Relaxed structures from a DFT study of an adlayer of Al(CH3) on Al/Rh-terminated RhAl(110)

They can include metastable forms and reference structures, such as a clean host or a free molecule. Learned potentials proposed many of the starting structures, and made any amorphous part.

A slab (Al33CH3Rh32), relaxed in rev-vdW-DF2 with the first 32 atoms held:
69
Lattice="10.3569 0 0 -3.4523 9.7646 0 0 0 25" pbc="T T F"
Rh 0.863 1.221 6
Al 3.452 1.221 6
Rh 6.042 1.221 6
Al 8.631 1.221 6
Al 0 3.662 6
Rh 2.589 3.662 6
Al 5.178 3.662 6
Rh 7.768 3.662 6
Rh -0.863 6.103 6
Al 1.726 6.103 6
Rh 4.315 6.103 6
Al 6.905 6.103 6
Al -1.726 8.544 6
Rh 0.863 8.544 6
Al 3.452 8.544 6
Rh 6.042 8.544 6
Al 0 0 8.114
Rh 2.589 0 8.114
Al 5.178 0 8.114
Rh 7.768 0 8.114
Rh -0.863 2.441 8.114
Al 1.726 2.441 8.114
Rh 4.315 2.441 8.114
Al 6.905 2.441 8.114
Al -1.726 4.882 8.114
Rh 0.863 4.882 8.114
Al 3.452 4.882 8.114
Rh 6.042 4.882 8.114
Rh -2.589 7.324 8.114
Al 0 7.324 8.114
Rh 2.589 7.324 8.114
Al 5.179 7.324 8.114
Rh 0.869 1.217 10.185
Rh 6.028 1.226 10.192
Al 8.636 1.217 10.244
Al 0 3.662 10.244
Rh 2.599 3.651 10.192
Rh 7.758 3.672 10.192
Rh -0.869 6.106 10.185
Al 1.721 6.106 10.244
Rh 4.329 6.098 10.192
Rh 0.858 8.549 10.185
Al 3.452 8.544 10.244
Rh 6.047 8.539 10.185
Al 3.446 1.211 10.251
Al 5.178 3.662 10.265
Al 6.911 6.112 10.251
Al -1.726 8.544 10.258
Rh -0.843 2.439 12.244
Rh 0.843 4.885 12.244
Rh 2.58 7.341 12.244
Rh 4.324 9.747 12.244
Rh 2.597 0.011 12.266
Rh 4.331 2.463 12.329
Rh 6.026 4.86 12.329
Rh 7.76 7.312 12.266
Al 0 0 12.432
Al 6.957 2.404 12.374
Al 3.4 4.92 12.374
Al 0 7.323 12.432
Al 5.183 0.018 12.476
Al 1.742 2.451 12.476
Al 8.615 4.872 12.477
Al 5.174 7.305 12.477
Al 5.178 3.661 14.299
C 5.186 3.668 16.252
H 6.199 3.458 16.632
H 4.883 4.653 16.639
H 4.502 2.91 16.66

A slab (Al34C2H6Rh32), relaxed in rev-vdW-DF2 with the first 32 atoms held:
74
Lattice="10.3569 0 0 -3.4523 9.7646 0 0 0 25" pbc="T T F"
Rh 0.863 1.221 6
Al 3.452 1.221 6
Rh 6.042 1.221 6
Al 8.631 1.221 6
Al 0 3.662 6
Rh 2.589 3.662 6
Al 5.178 3.662 6
Rh 7.768 3.662 6
Rh -0.863 6.103 6
Al 1.726 6.103 6
Rh 4.315 6.103 6
Al 6.905 6.103 6
Al -1.726 8.544 6
Rh 0.863 8.544 6
Al 3.452 8.544 6
Rh 6.042 8.544 6
Al 0 0 8.114
Rh 2.589 0 8.114
Al 5.178 0 8.114
Rh 7.768 0 8.114
Rh -0.863 2.441 8.114
Al 1.726 2.441 8.114
Rh 4.315 2.441 8.114
Al 6.905 2.441 8.114
Al -1.726 4.882 8.114
Rh 0.863 4.882 8.114
Al 3.452 4.882 8.114
Rh 6.042 4.882 8.114
Rh -2.589 7.324 8.114
Al 0 7.324 8.114
Rh 2.589 7.324 8.114
Al 5.179 7.324 8.114
Rh 0.843 1.234 10.186
Al 3.443 1.223 10.242
Rh 6.071 1.2 10.214
Rh 7.787 3.648 10.186
Rh 2.583 3.666 10.188
Al 5.174 3.67 10.242
Rh -0.857 6.099 10.188
Rh 4.297 6.117 10.186
Al 6.91 6.095 10.242
Al -1.717 8.542 10.242
Rh 0.883 8.531 10.186
Rh 6.012 8.565 10.214
Al 8.631 1.221 10.261
Al 0.012 3.679 10.255
Al 1.714 6.086 10.255
Al 3.452 8.543 10.261
Rh 2.589 0 12.239
Rh 4.29 2.459 12.245
Rh 6.042 4.882 12.239
Rh -2.564 7.306 12.245
Rh 9.474 2.412 12.315
Rh 0.863 4.882 12.283
Rh 2.61 7.352 12.315
Al 5.12 0.039 12.386
Al 6.848 2.484 12.387
Al 5.235 7.281 12.387
Al -3.393 9.726 12.386
Rh 7.768 0 12.481
Al 1.711 2.434 12.476
Al 3.454 4.899 12.476
Al 8.629 4.866 12.476
Al 0.015 7.331 12.476
Al 8.732 1.361 14.343
Al 3.351 8.404 14.343
C 8.832 1.481 16.293
C 3.257 8.281 16.293
H 9.428 2.358 16.588
H 2.666 7.401 16.589
H 9.308 0.586 16.724
H 7.833 1.578 16.745
H 4.259 8.187 16.741
H 2.78 9.173 16.728

A slab (Al34C2H6Rh32), relaxed in rev-vdW-DF2 with the first 32 atoms held:
74
Lattice="10.3569 0 0 -3.4523 9.7646 0 0 0 25" pbc="T T F"
Rh 0.863 1.221 6
Al 3.452 1.221 6
Rh 6.042 1.221 6
Al 8.631 1.221 6
Al 0 3.662 6
Rh 2.589 3.662 6
Al 5.178 3.662 6
Rh 7.768 3.662 6
Rh -0.863 6.103 6
Al 1.726 6.103 6
Rh 4.315 6.103 6
Al 6.905 6.103 6
Al -1.726 8.544 6
Rh 0.863 8.544 6
Al 3.452 8.544 6
Rh 6.042 8.544 6
Al 0 0 8.114
Rh 2.589 0 8.114
Al 5.178 0 8.114
Rh 7.768 0 8.114
Rh -0.863 2.441 8.114
Al 1.726 2.441 8.114
Rh 4.315 2.441 8.114
Al 6.905 2.441 8.114
Al -1.726 4.882 8.114
Rh 0.863 4.882 8.114
Al 3.452 4.882 8.114
Rh 6.042 4.882 8.114
Rh -2.589 7.324 8.114
Al 0 7.324 8.114
Rh 2.589 7.324 8.114
Al 5.179 7.324 8.114
Rh 0.873 1.219 10.194
Al 3.459 1.23 10.246
Rh 6.041 1.219 10.183
Al -0.007 3.652 10.246
Rh 2.58 3.663 10.194
Rh 7.769 3.663 10.183
Rh -0.868 6.096 10.195
Rh 4.311 6.112 10.194
Al 6.898 6.093 10.246
Rh 6.046 8.535 10.194
Rh 0.868 8.551 10.196
Al 3.459 8.554 10.246
Al 8.625 1.225 10.253
Al 5.185 3.657 10.253
Al 1.73 6.1 10.258
Al -1.73 8.547 10.258
Rh 4.317 2.409 12.258
Rh -0.864 2.473 12.258
Rh 0.887 4.888 12.323
Rh 6.072 4.892 12.258
Rh -2.592 7.348 12.324
Al 0 7.323 12.308
Rh 2.592 7.298 12.324
Rh -0.887 9.759 12.323
Rh 4.285 9.755 12.258
Al 10.298 0.042 12.366
Al 6.905 2.441 12.423
Al 3.512 4.84 12.366
Al 1.726 2.441 12.515
Al -1.705 4.912 12.515
Al 5.179 7.323 12.515
Al 1.705 9.735 12.515
Al 1.735 6.097 14.28
Al -1.734 8.549 14.28
C 1.703 6.107 16.236
C -1.7 8.535 16.236
H 2.24 5.23 16.633
H 0.668 6.058 16.611
H 2.178 7.012 16.644
H -2.142 7.613 16.642
H -0.667 8.621 16.61
H -2.268 9.391 16.635

A slab (Al34C2H6Rh32), relaxed in rev-vdW-DF2 with the first 32 atoms held:
74
Lattice="10.3569 0 0 -3.4523 9.7646 0 0 0 25" pbc="T T F"
Rh 0.863 1.221 6
Al 3.452 1.221 6
Rh 6.042 1.221 6
Al 8.631 1.221 6
Al 0 3.662 6
Rh 2.589 3.662 6
Al 5.178 3.662 6
Rh 7.768 3.662 6
Rh -0.863 6.103 6
Al 1.726 6.103 6
Rh 4.315 6.103 6
Al 6.905 6.103 6
Al -1.726 8.544 6
Rh 0.863 8.544 6
Al 3.452 8.544 6
Rh 6.042 8.544 6
Al 0 0 8.114
Rh 2.589 0 8.114
Al 5.178 0 8.114
Rh 7.768 0 8.114
Rh -0.863 2.441 8.114
Al 1.726 2.441 8.114
Rh 4.315 2.441 8.114
Al 6.905 2.441 8.114
Al -1.726 4.882 8.114
Rh 0.863 4.882 8.114
Al 3.452 4.882 8.114
Rh 6.042 4.882 8.114
Rh -2.589 7.324 8.114
Al 0 7.324 8.114
Rh 2.589 7.324 8.114
Al 5.179 7.324 8.114
Rh 0.868 1.228 10.195
Al 3.459 1.23 10.246
Rh 6.046 1.212 10.194
Al 0.007 3.671 10.246
Rh 2.588 3.66 10.184
Rh 7.777 3.66 10.194
Rh -0.873 6.104 10.194
Rh 4.316 6.104 10.183
Al 6.898 6.093 10.246
Al 3.445 8.534 10.246
Rh 6.037 8.537 10.195
Rh 0.858 8.553 10.194
Al 8.627 1.224 10.258
Al 5.172 3.666 10.253
Al 1.732 6.099 10.253
Al -1.722 8.541 10.258
Al 0 0 12.307
Rh 7.765 0.025 12.323
Rh 4.285 2.432 12.258
Rh 9.47 2.435 12.323
Rh 0.864 4.851 12.258
Rh 6.04 4.914 12.258
Rh -2.565 7.329 12.323
Rh 2.619 7.333 12.258
Rh -0.86 9.74 12.324
Al 6.845 2.483 12.367
Al 3.452 4.882 12.423
Al 0.06 7.282 12.367
Al 5.178 0 12.516
Al 1.705 2.412 12.515
Al -1.726 4.882 12.515
Al 5.199 7.353 12.515
Al 8.626 1.225 14.28
Al -1.721 8.538 14.28
C 8.654 1.2 16.236
C -1.75 8.564 16.236
H 8.763 0.173 16.617
H 7.71 1.605 16.636
H 9.479 1.81 16.635
H -2.532 7.902 16.636
H -0.78 8.226 16.637
H -1.928 9.583 16.614

A slab (Al34C2H6Rh32), relaxed in rev-vdW-DF2 with the first 32 atoms held:
74
Lattice="10.3569 0 0 -3.4523 9.7646 0 0 0 25" pbc="T T F"
Rh 0.863 1.221 6
Al 3.452 1.221 6
Rh 6.042 1.221 6
Al 8.631 1.221 6
Al 0 3.662 6
Rh 2.589 3.662 6
Al 5.178 3.662 6
Rh 7.768 3.662 6
Rh -0.863 6.103 6
Al 1.726 6.103 6
Rh 4.315 6.103 6
Al 6.905 6.103 6
Al -1.726 8.544 6
Rh 0.863 8.544 6
Al 3.452 8.544 6
Rh 6.042 8.544 6
Al 0 0 8.114
Rh 2.589 0 8.114
Al 5.178 0 8.114
Rh 7.768 0 8.114
Rh -0.863 2.441 8.114
Al 1.726 2.441 8.114
Rh 4.315 2.441 8.114
Al 6.905 2.441 8.114
Al -1.726 4.882 8.114
Rh 0.863 4.882 8.114
Al 3.452 4.882 8.114
Rh 6.042 4.882 8.114
Rh -2.589 7.324 8.114
Al 0 7.324 8.114
Rh 2.589 7.324 8.114
Al 5.179 7.324 8.114
Rh 0.864 1.222 10.183
Al 3.445 1.211 10.246
Rh 6.032 1.222 10.195
Al -0.007 3.652 10.246
Rh 2.584 3.655 10.195
Rh 7.763 3.67 10.194
Rh -0.858 6.094 10.194
Rh 4.32 6.11 10.195
Al 6.912 6.113 10.246
Rh 0.873 8.543 10.194
Rh 6.041 8.543 10.183
Al 3.459 8.554 10.246
Al 8.637 1.216 10.253
Al 5.183 3.659 10.258
Al 1.722 6.106 10.258
Al -1.732 8.548 10.253
Rh 2.588 0.032 12.258
Rh 4.339 2.447 12.323
Rh -0.833 2.451 12.258
Rh 0.861 4.907 12.324
Al 3.452 4.883 12.307
Rh 6.044 4.858 12.323
Rh 2.565 7.318 12.323
Rh 7.738 7.314 12.258
Rh 4.317 9.733 12.258
Al 0 0 12.422
Al 6.964 2.399 12.367
Al -0.059 7.366 12.367
Al 5.178 0 12.515
Al 1.747 2.471 12.515
Al -1.726 4.882 12.515
Al 5.158 7.294 12.515
Al 5.183 3.658 14.28
Al 1.721 6.108 14.28
C 5.151 3.685 16.236
C 1.751 6.084 16.236
H 4.297 3.113 16.632
H 6.073 3.237 16.639
H 5.087 4.716 16.617
H 1.936 5.066 16.615
H 0.78 6.416 16.637
H 2.53 6.751 16.636

A slab (Al36C4H12Rh32), relaxed in rev-vdW-DF2 with the first 32 atoms held:
84
Lattice="10.3569 0 0 -3.4523 9.7646 0 0 0 25" pbc="T T F"
Rh 0.863 1.221 6
Al 3.452 1.221 6
Rh 6.042 1.221 6
Al 8.631 1.221 6
Al 0 3.662 6
Rh 2.589 3.662 6
Al 5.178 3.662 6
Rh 7.768 3.662 6
Rh -0.863 6.103 6
Al 1.726 6.103 6
Rh 4.315 6.103 6
Al 6.905 6.103 6
Al -1.726 8.544 6
Rh 0.863 8.544 6
Al 3.452 8.544 6
Rh 6.042 8.544 6
Al 0 0 8.114
Rh 2.589 0 8.114
Al 5.178 0 8.114
Rh 7.768 0 8.114
Rh -0.863 2.441 8.114
Al 1.726 2.441 8.114
Rh 4.315 2.441 8.114
Al 6.905 2.441 8.114
Al -1.726 4.882 8.114
Rh 0.863 4.882 8.114
Al 3.452 4.882 8.114
Rh 6.042 4.882 8.114
Rh -2.589 7.324 8.114
Al 0 7.324 8.114
Rh 2.589 7.324 8.114
Al 5.179 7.324 8.114
Rh 0.864 1.222 10.193
Al 3.459 1.245 10.244
Rh 6.07 1.2 10.218
Al 8.627 1.227 10.242
Al 5.157 3.647 10.244
Al 0.021 3.676 10.244
Rh 2.589 3.662 10.186
Rh 7.768 3.662 10.197
Rh -0.892 6.123 10.218
Al 1.72 6.078 10.245
Rh 4.315 6.102 10.193
Al 6.908 6.096 10.242
Al -1.719 8.543 10.242
Rh 0.863 8.544 10.197
Al 3.445 8.545 10.242
Rh 6.041 8.544 10.231
Al 0.004 0.005 12.325
Rh 9.474 2.406 12.3
Rh 4.285 2.462 12.276
Rh 0.893 4.861 12.276
Rh 6.061 4.917 12.3
Al 5.175 7.318 12.326
Rh 2.616 7.354 12.3
Rh -0.89 9.734 12.3
Al 5.097 0.044 12.396
Al 6.836 2.503 12.396
Al -1.658 4.82 12.396
Al 0.081 7.28 12.397
Rh 7.749 0.013 12.474
Al 1.711 2.42 12.509
Al 3.467 4.904 12.509
Rh -2.571 7.31 12.474
Al 8.707 1.385 14.326
Al 6.831 5.936 14.326
Al 3.321 8.419 14.326
Al -1.598 8.671 14.326
C 8.799 1.513 16.282
C 6.742 5.804 16.282
C 3.198 8.309 16.282
C -1.484 8.786 16.282
H 2.374 -0.001 16.584
H 9.35 2.419 16.579
H 6.244 4.868 16.578
H 2.751 7.349 16.583
H 9.317 0.645 16.721
H 7.794 1.559 16.733
H 7.744 5.822 16.738
H 6.168 6.64 16.714
H -0.809 8.006 16.672
H 2.556 9.118 16.671
H 4.178 8.404 16.775
H -2.459 8.65 16.773

A slab (Al36C4H12Rh32), relaxed in rev-vdW-DF2 with the first 32 atoms held:
84
Lattice="10.3569 0 0 -3.4523 9.7646 0 0 0 25" pbc="T T F"
Rh 0.863 1.221 6
Al 3.452 1.221 6
Rh 6.042 1.221 6
Al 8.631 1.221 6
Al 0 3.662 6
Rh 2.589 3.662 6
Al 5.178 3.662 6
Rh 7.768 3.662 6
Rh -0.863 6.103 6
Al 1.726 6.103 6
Rh 4.315 6.103 6
Al 6.905 6.103 6
Al -1.726 8.544 6
Rh 0.863 8.544 6
Al 3.452 8.544 6
Rh 6.042 8.544 6
Al 0 0 8.114
Rh 2.589 0 8.114
Al 5.178 0 8.114
Rh 7.768 0 8.114
Rh -0.863 2.441 8.114
Al 1.726 2.441 8.114
Rh 4.315 2.441 8.114
Al 6.905 2.441 8.114
Al -1.726 4.882 8.114
Rh 0.863 4.882 8.114
Al 3.452 4.882 8.114
Rh 6.042 4.882 8.114
Rh -2.589 7.324 8.114
Al 0 7.324 8.114
Rh 2.589 7.324 8.114
Al 5.179 7.324 8.114
Rh 0.863 1.221 10.197
Al 3.473 1.235 10.245
Rh 6.042 1.221 10.186
Al 8.61 1.206 10.245
Al 5.172 3.637 10.244
Al 0.004 3.655 10.242
Rh 2.561 3.682 10.218
Rh 7.767 3.661 10.193
Rh -0.863 6.103 10.231
Al 1.734 6.101 10.242
Rh 4.315 6.103 10.197
Al 6.897 6.104 10.242
Rh 0.864 8.545 10.193
Rh 6.07 8.524 10.218
Al -1.73 8.551 10.242
Al 3.459 8.569 10.244
Rh 7.738 0.022 12.276
Rh 4.345 2.42 12.276
Rh -0.843 2.477 12.3
Rh 6.068 4.912 12.3
Al 8.626 4.877 12.325
Al 0.005 7.329 12.326
Rh 2.563 7.293 12.3
Rh -0.883 9.729 12.3
Al 10.289 0.062 12.398
Al 1.794 2.379 12.398
Al 3.534 4.838 12.395
Al 5.097 7.368 12.396
Al 6.92 2.463 12.509
Rh 0.882 4.869 12.474
Rh 7.749 7.337 12.474
Al 1.711 9.743 12.509
Al -0.079 3.501 14.326
Al 6.77 5.979 14.326
Al 1.862 6.227 14.326
Al -1.647 8.705 14.326
C -0.158 3.358 16.282
C 6.673 5.852 16.282
C 1.965 6.352 16.282
C -1.566 8.847 16.282
H 9.387 2.677 16.582
H 5.948 5.078 16.577
H 2.703 7.115 16.574
H -0.766 9.541 16.582
H 0.787 2.946 16.673
H 2.26 5.394 16.738
H 7.649 5.579 16.715
H 0.994 6.641 16.717
H 6.364 6.806 16.739
H -2.518 9.24 16.676
H -0.321 4.329 16.775
H -1.385 7.878 16.772

A slab (Al36C4H12Rh32), relaxed in rev-vdW-DF2 with the first 32 atoms held:
84
Lattice="10.3569 0 0 -3.4523 9.7646 0 0 0 25" pbc="T T F"
Rh 0.863 1.221 6
Al 3.452 1.221 6
Rh 6.042 1.221 6
Al 8.631 1.221 6
Al 0 3.662 6
Rh 2.589 3.662 6
Al 5.178 3.662 6
Rh 7.768 3.662 6
Rh -0.863 6.103 6
Al 1.726 6.103 6
Rh 4.315 6.103 6
Al 6.905 6.103 6
Al -1.726 8.544 6
Rh 0.863 8.544 6
Al 3.452 8.544 6
Rh 6.042 8.544 6
Al 0 0 8.114
Rh 2.589 0 8.114
Al 5.178 0 8.114
Rh 7.768 0 8.114
Rh -0.863 2.441 8.114
Al 1.726 2.441 8.114
Rh 4.315 2.441 8.114
Al 6.905 2.441 8.114
Al -1.726 4.882 8.114
Rh 0.863 4.882 8.114
Al 3.452 4.882 8.114
Rh 6.042 4.882 8.114
Rh -2.589 7.324 8.114
Al 0 7.324 8.114
Rh 2.589 7.324 8.114
Al 5.179 7.324 8.114
Rh 0.876 1.208 10.216
Al 3.458 1.218 10.245
Rh 6.024 1.232 10.19
Al 8.606 1.203 10.244
Al -0.006 3.664 10.245
Rh 2.576 3.674 10.216
Al 5.203 3.68 10.244
Rh 7.785 3.65 10.19
Rh -0.85 6.091 10.216
Al 1.732 6.101 10.245
Rh 4.298 6.115 10.19
Al 6.88 6.085 10.244
Al -1.732 8.546 10.245
Rh 6.059 8.532 10.19
Rh 0.85 8.556 10.216
Al 3.477 8.562 10.244
Rh 7.768 0 12.268
Al 1.727 2.441 12.319
Rh 4.315 2.395 12.309
Rh -0.862 2.487 12.309
Rh 6.042 4.882 12.268
Al 0 7.324 12.32
Rh 2.588 7.277 12.309
Rh -2.588 7.37 12.309
Al 10.286 0.056 12.403
Al 3.523 4.827 12.404
Al 8.561 4.938 12.404
Al 1.797 9.709 12.403
Rh 2.589 0 12.465
Al 6.905 2.441 12.506
Rh 0.863 4.882 12.465
Al 5.178 7.324 12.506
Al 3.566 1.35 14.328
Al -0.11 3.529 14.328
Al 1.837 6.235 14.328
Al -1.84 8.415 14.328
C 3.637 1.482 16.284
C -0.169 3.388 16.284
C 1.896 6.376 16.284
C -1.911 8.284 16.284
H -0.636 2.437 16.582
H 4.115 2.428 16.584
H -2.39 7.339 16.585
H 2.364 7.327 16.582
H 4.229 0.656 16.711
H 2.636 1.439 16.741
H 0.834 3.439 16.735
H -0.767 4.206 16.719
H 2.493 5.558 16.719
H 0.892 6.326 16.735
H -0.91 8.327 16.741
H -2.503 9.111 16.71

A slab (Al36C4H12Rh32), relaxed in rev-vdW-DF2 with the first 32 atoms held:
84
Lattice="10.3569 0 0 -3.4523 9.7646 0 0 0 25" pbc="T T F"
Rh 0.863 1.221 6
Al 3.452 1.221 6
Rh 6.042 1.221 6
Al 8.631 1.221 6
Al 0 3.662 6
Rh 2.589 3.662 6
Al 5.178 3.662 6
Rh 7.768 3.662 6
Rh -0.863 6.103 6
Al 1.726 6.103 6
Rh 4.315 6.103 6
Al 6.905 6.103 6
Al -1.726 8.544 6
Rh 0.863 8.544 6
Al 3.452 8.544 6
Rh 6.042 8.544 6
Al 0 0 8.114
Rh 2.589 0 8.114
Al 5.178 0 8.114
Rh 7.768 0 8.114
Rh -0.863 2.441 8.114
Al 1.726 2.441 8.114
Rh 4.315 2.441 8.114
Al 6.905 2.441 8.114
Al -1.726 4.882 8.114
Rh 0.863 4.882 8.114
Al 3.452 4.882 8.114
Rh 6.042 4.882 8.114
Rh -2.589 7.324 8.114
Al 0 7.324 8.114
Rh 2.589 7.324 8.114
Al 5.179 7.324 8.114
Rh 0.85 1.233 10.216
Al 3.477 1.239 10.244
Rh 6.059 1.209 10.19
Al 8.625 1.223 10.245
Al 5.154 3.644 10.244
Rh 7.781 3.65 10.216
Al 0.006 3.66 10.245
Rh 2.571 3.674 10.19
Rh -0.876 6.115 10.216
Al 1.751 6.121 10.244
Rh 4.333 6.091 10.19
Al 6.899 6.105 10.245
Al -1.721 8.542 10.245
Al 3.428 8.526 10.244
Rh 6.054 8.532 10.216
Rh 0.845 8.556 10.19
Al 0 0 12.319
Rh 7.769 0.046 12.309
Rh 4.315 2.441 12.268
Rh 0.862 4.836 12.309
Al -1.727 4.883 12.319
Rh 6.042 4.928 12.309
Rh 2.589 7.324 12.268
Rh -0.864 9.719 12.309
Al 1.796 2.386 12.404
Al 6.834 2.496 12.404
Al 0.07 7.268 12.403
Al 5.108 7.379 12.403
Al 5.179 0 12.506
Rh -0.863 2.441 12.465
Al 3.452 4.882 12.506
Rh -2.589 7.324 12.465
Al 8.52 1.089 14.328
Al 0.11 3.794 14.328
Al 6.791 5.973 14.328
Al -1.614 8.674 14.328
C 8.457 0.951 16.284
C 0.17 3.935 16.284
C 6.725 5.84 16.284
C -1.551 8.809 16.284
H 0.619 4.895 16.583
H 6.211 4.914 16.585
H -1.038 9.736 16.585
H 4.556 9.756 16.583
H 9.457 1.024 16.74
H 7.84 1.758 16.713
H 0.785 3.128 16.715
H -0.831 3.863 16.738
H 7.731 5.84 16.733
H 6.172 6.689 16.719
H -1 7.961 16.721
H -2.558 8.811 16.731

A slab (Al38C6H18Rh32), relaxed in rev-vdW-DF2 with the first 32 atoms held:
94
Lattice="10.3569 0 0 -3.4523 9.7646 0 0 0 25" pbc="T T F"
Rh 0.863 1.221 6
Al 3.452 1.221 6
Rh 6.042 1.221 6
Al 8.631 1.221 6
Al 0 3.662 6
Rh 2.589 3.662 6
Al 5.178 3.662 6
Rh 7.768 3.662 6
Rh -0.863 6.103 6
Al 1.726 6.103 6
Rh 4.315 6.103 6
Al 6.905 6.103 6
Al -1.726 8.544 6
Rh 0.863 8.544 6
Al 3.452 8.544 6
Rh 6.042 8.544 6
Al 0 0 8.114
Rh 2.589 0 8.114
Al 5.178 0 8.114
Rh 7.768 0 8.114
Rh -0.863 2.441 8.114
Al 1.726 2.441 8.114
Rh 4.315 2.441 8.114
Al 6.905 2.441 8.114
Al -1.726 4.882 8.114
Rh 0.863 4.882 8.114
Al 3.452 4.882 8.114
Rh 6.042 4.882 8.114
Rh -2.589 7.324 8.114
Al 0 7.324 8.114
Rh 2.589 7.324 8.114
Al 5.179 7.324 8.114
Rh 0.891 1.208 10.224
Al 8.632 1.22 10.223
Rh 2.61 3.64 10.224
Al -0.005 3.665 10.205
Al 5.181 3.663 10.224
Rh 7.771 3.667 10.195
Rh -0.867 6.098 10.195
Al 1.726 6.102 10.223
Rh 4.297 6.126 10.227
Al 6.907 6.101 10.207
Al -1.727 8.541 10.224
Rh 6.013 8.554 10.228
Al 3.451 1.221 10.252
Rh 6.039 1.216 10.251
Rh 0.867 8.548 10.251
Al 3.455 8.542 10.255
Al 5.169 0.007 12.344
Rh 9.471 2.427 12.288
Al 6.925 2.457 12.313
Rh 0.869 4.908 12.288
Al 3.46 4.88 12.311
Rh 6.04 4.857 12.29
Rh -2.566 7.333 12.29
Al -0.008 7.299 12.315
Al -3.448 9.758 12.312
Al 1.65 2.495 12.383
Al 5.248 7.274 12.424
Rh 2.583 0.007 12.482
Rh 4.307 2.445 12.482
Al -1.724 4.881 12.481
Rh 2.6 7.32 12.483
Rh 4.321 9.756 12.483
Al 8.798 1.379 14.314
Al 5.342 3.82 14.314
Al 1.638 5.889 14.314
Al -1.821 8.338 14.314
Al 3.349 1.294 14.403
Al 3.39 8.587 14.404
C 9.064 1.57 16.255
C 5.607 4.002 16.256
C 1.559 5.563 16.253
C -1.902 8.033 16.257
C 3.144 1.432 16.357
H -0.401 2.19 16.439
H 1.302 4.505 16.431
H 6.51 4.605 16.444
H -2.184 6.985 16.449
C 3.182 8.732 16.359
H 6.695 0.013 16.696
H 2.164 1.052 16.682
H 8.207 2.083 16.724
H 3.235 2.474 16.698
H 4.756 4.522 16.727
H 0.771 6.173 16.727
H 2.219 8.319 16.695
H -2.664 8.674 16.731
H 9.196 0.609 16.774
H 5.722 3.035 16.771
H 2.504 5.783 16.773
H -0.946 8.233 16.767
H 3.915 0.845 16.885
H 3.976 8.174 16.885

A slab (Al38C6H18Rh32), relaxed in rev-vdW-DF2 with the first 32 atoms held:
94
Lattice="10.3569 0 0 -3.4523 9.7646 0 0 0 25" pbc="T T F"
Rh 0.863 1.221 6
Al 3.452 1.221 6
Rh 6.042 1.221 6
Al 8.631 1.221 6
Al 0 3.662 6
Rh 2.589 3.662 6
Al 5.178 3.662 6
Rh 7.768 3.662 6
Rh -0.863 6.103 6
Al 1.726 6.103 6
Rh 4.315 6.103 6
Al 6.905 6.103 6
Al -1.726 8.544 6
Rh 0.863 8.544 6
Al 3.452 8.544 6
Rh 6.042 8.544 6
Al 0 0 8.114
Rh 2.589 0 8.114
Al 5.178 0 8.114
Rh 7.768 0 8.114
Rh -0.863 2.441 8.114
Al 1.726 2.441 8.114
Rh 4.315 2.441 8.114
Al 6.905 2.441 8.114
Al -1.726 4.882 8.114
Rh 0.863 4.882 8.114
Al 3.452 4.882 8.114
Rh 6.042 4.882 8.114
Rh -2.589 7.324 8.114
Al 0 7.324 8.114
Rh 2.589 7.324 8.114
Al 5.179 7.324 8.114
Al 3.452 1.22 10.247
Al 8.631 1.221 10.247
Rh 2.613 3.645 10.224
Rh 7.793 3.646 10.225
Al -0.003 3.662 10.227
Al 5.175 3.662 10.225
Rh -0.863 6.103 10.198
Al 1.725 6.103 10.206
Rh 4.316 6.103 10.196
Al 6.906 6.102 10.206
Al -1.723 8.544 10.226
Al 3.456 8.543 10.225
Rh 0.838 8.559 10.225
Rh 6.018 8.56 10.224
Rh 0.863 1.22 10.254
Rh 6.042 1.22 10.25
Al 1.736 2.449 12.337
Al 6.902 2.46 12.327
Rh 0.831 4.851 12.287
Rh 6.011 4.853 12.287
Rh -2.557 7.355 12.287
Rh 2.621 7.352 12.287
Al 1.73 9.745 12.327
Al 6.896 9.756 12.337
Al 3.386 4.939 12.374
Al 8.569 4.939 12.392
Al 0.062 7.266 12.392
Al 5.246 7.266 12.374
Rh 4.311 2.449 12.481
Rh 9.489 2.45 12.483
Rh -0.857 9.755 12.483
Rh 4.32 9.756 12.481
Al 0.132 3.839 14.321
Al 5.246 3.885 14.321
Al 3.388 8.319 14.321
Al -1.857 8.366 14.321
Al 3.521 1.175 14.397
Al 8.567 1.262 14.397
C 0.384 4.06 16.261
C 5.328 4.21 16.259
C 3.315 7.986 16.259
C -2.102 8.142 16.261
C 3.69 1.069 16.358
C 8.413 1.358 16.36
H 1.236 4.734 16.442
H 5.681 5.238 16.439
H 2.958 6.959 16.436
H 7.399 7.473 16.445
H 3.602 0.033 16.72
H 7.452 0.953 16.711
H 4.654 1.472 16.703
H 8.506 2.39 16.729
H -0.505 4.518 16.727
H -1.214 7.675 16.721
H 4.298 8.096 16.744
H 9.208 0.764 16.844
H 0.576 3.111 16.786
H 6.031 3.524 16.76
H 4.348 4.093 16.751
H 2.617 8.672 16.767
H -2.285 9.09 16.791
H 2.898 1.658 16.854
